Relaxed structures: Na3Bi

In Na3Bi, one Bi atom in 6 was replaced by Si or Ge. All runs used one cell of 24 atoms, in which the atoms and the lattice relaxed.

Na3Bi (P-3c1), relaxed in r2SCAN:
{"group": "P-3c1", "cell": {"a": 9.404, "c": 9.627}, "sites": [["Bi", "6f", 0, 0.3356, 0.75], ["Na", "2a", 0, 0, 0.25], ["Na", "4d", "1/3", "2/3", 0.2111], ["Na", "12g", 0.0299, 0.3506, 0.4166]]}

Na3Bi (P-3c1), relaxed in r2SCAN+D3(BJ)-ATM:
{"group": "P-3c1", "cell": {"a": 9.316, "c": 9.538}, "sites": [["Bi", "6f", 0, 0.335, 0.75], ["Na", "2a", 0, 0, 0.25], ["Na", "4d", "1/3", "2/3", 0.2141], ["Na", "12g", 0.025, 0.3474, 0.4164]]}

Si substituting for Bi in Na3Bi (P-3c1), 1 in 6, spin-polarized, relaxed in r2SCAN:
24
Lattice="9.3673 0 0 -4.6837 8.0344 0.0163 0 0.0193 9.6101" pbc="T T T"
Na 3.202 0.261 0.807
Na 7.583 2.537 0.821
Na 3.342 5.179 0.781
Na 0.015 5.458 1.963
Si 6.195 0.005 2.403
Na 9.253 0.005 2.403
Bi 1.562 2.737 2.402
Bi 6.246 5.307 2.42
Na 4.699 2.586 2.858
Na -1.342 2.865 4.041
Na 2.899 5.507 4
Na -1.481 7.783 4.014
Na 6.249 0.233 5.526
Na 1.773 2.596 5.611
Na 6.052 5.264 5.635
Na 0.004 5.39 6.886
Bi 3.112 0.014 7.208
Na 9.344 0.014 7.208
Bi 7.788 2.717 7.23
Bi 3.104 5.346 7.202
Na 4.687 2.674 7.545
Na 1.368 2.8 8.796
Na -2.911 5.467 8.821
Na 1.565 7.83 8.906

Si substituting for Bi in Na3Bi (P-3c1), 1 in 6, spin-polarized, relaxed in PBEsol:
24
Lattice="9.2962 0 0 -4.6481 8.0487 0.0095 0 0.0112 9.5939" pbc="T T T"
Na 3.18 0.284 0.796
Na 7.446 2.505 0.806
Na 3.332 5.187 0.786
Na 0.05 5.457 1.911
Si 6.14 0.003 2.398
Na 9.174 0.003 2.398
Bi 1.565 2.713 2.401
Bi -3.083 5.341 2.405
Na 4.698 2.597 2.896
Na -1.316 2.867 4.021
Na 2.798 5.549 4
Na -1.468 7.77 4.011
Na 6.184 0.286 5.506
Na 1.807 2.582 5.604
Na 5.968 5.228 5.609
Na 0.011 5.396 6.751
Bi 3.109 0.008 7.195
Na 9.274 0.008 7.195
Bi -1.558 2.73 7.201
Bi 3.09 5.336 7.2
Na 4.659 2.67 7.649
Na 1.319 2.837 8.792
Na -2.841 5.483 8.796
Na 1.536 7.779 8.895

Si substituting for Bi in Na3Bi (P-3c1), 1 in 6, spin-polarized, relaxed in r2SCAN+D3(BJ)-ATM:
24
Lattice="9.2827 0 0 -4.6414 7.9638 0.0162 0 0.0191 9.5155" pbc="T T T"
Na 3.173 0.254 0.803
Na 7.517 2.512 0.818
Na 3.304 5.148 0.779
Na 0.017 5.41 1.924
Si 6.142 0.005 2.379
Na 9.173 0.005 2.379
Bi 1.549 2.711 2.379
Bi 6.19 5.263 2.395
Na 4.659 2.563 2.85
Na -1.337 2.825 3.995
Na 2.876 5.461 3.956
Na -1.468 7.72 3.97
Na 6.191 0.225 5.475
Na 1.748 2.576 5.558
Na 6.003 5.221 5.58
Na 0.004 5.341 6.804
Bi 3.087 0.014 7.137
Na 9.262 0.014 7.137
Bi 3.077 5.3 7.131
Bi 7.718 2.692 7.159
Na 4.645 2.652 7.486
Na 1.362 2.772 8.71
Na -2.894 5.417 8.731
Na 1.55 7.767 8.815

Ge substituting for Bi in Na3Bi (P-3c1), 1 in 6, spin-polarized, relaxed in r2SCAN:
24
Lattice="9.3751 0 0 -4.6876 8.0386 0.0158 0 0.0186 9.6192" pbc="T T T"
Na 3.194 0.26 0.804
Na 7.596 2.545 0.818
Na 3.346 5.18 0.779
Na 0.014 5.459 1.967
Ge 6.203 0.005 2.405
Na 9.266 0.005 2.405
Bi 1.564 2.739 2.404
Bi 6.251 5.309 2.422
Na 4.701 2.589 2.858
Na -1.341 2.868 4.046
Na 2.908 5.503 4.007
Na -1.493 7.788 4.022
Na 6.253 0.234 5.535
Na 1.774 2.598 5.617
Na 6.057 5.264 5.641
Na 0.004 5.393 6.892
Bi 3.112 0.014 7.214
Na 9.35 0.014 7.214
Bi 7.795 2.72 7.236
Bi 3.107 5.347 7.208
Na 4.692 2.673 7.553
Na 1.369 2.803 8.804
Na -2.913 5.469 8.828
Na 1.566 7.833 8.909

Ge substituting for Bi in Na3Bi (P-3c1), 1 in 6, spin-polarized, relaxed in PBEsol:
24
Lattice="9.3057 0 0 -4.6528 8.0564 0.009 0 0.0106 9.605" pbc="T T T"
Na 3.169 0.284 0.791
Na 7.46 2.516 0.801
Na 3.34 5.188 0.784
Na 0.046 5.455 1.91
Ge 6.148 0.003 2.401
Na 9.193 0.003 2.401
Bi 1.567 2.716 2.404
Bi -3.086 5.346 2.407
Na 4.699 2.606 2.902
Na -1.313 2.874 4.028
Na 2.808 5.545 4.011
Na -1.484 7.778 4.02
Na 6.188 0.29 5.522
Na 1.81 2.584 5.613
Na 5.974 5.229 5.617
Na 0.012 5.402 6.755
Bi 3.111 0.008 7.204
Na 9.283 0.008 7.204
Bi -1.558 2.735 7.208
Bi 3.095 5.338 7.208
Na 4.665 2.67 7.661
Na 1.321 2.843 8.8
Na -2.843 5.489 8.803
Na 1.535 7.782 8.895

Ge substituting for Bi in Na3Bi (P-3c1), 1 in 6, spin-polarized, relaxed in r2SCAN+D3(BJ)-ATM:
24
Lattice="9.2901 0 0 -4.6451 7.9682 0.016 0 0.0189 9.5243" pbc="T T T"
Na 3.165 0.253 0.8
Na 7.529 2.52 0.815
Na 3.309 5.148 0.777
Na 0.016 5.411 1.928
Ge 6.149 0.005 2.381
Na 9.184 0.005 2.381
Bi 1.55 2.712 2.381
Bi 6.195 5.265 2.397
Na 4.661 2.566 2.85
Na -1.336 2.83 4.001
Na 2.884 5.457 3.963
Na -1.48 7.725 3.978
Na 6.195 0.226 5.484
Na 1.749 2.577 5.564
Na 6.008 5.221 5.586
Na 0.005 5.345 6.809
Bi 3.087 0.014 7.143
Na 9.268 0.014 7.143
Bi 3.08 5.302 7.137
Bi 7.725 2.695 7.166
Na 4.65 2.652 7.493
Na 1.363 2.775 8.717
Na -2.896 5.419 8.738
Na 1.55 7.771 8.818
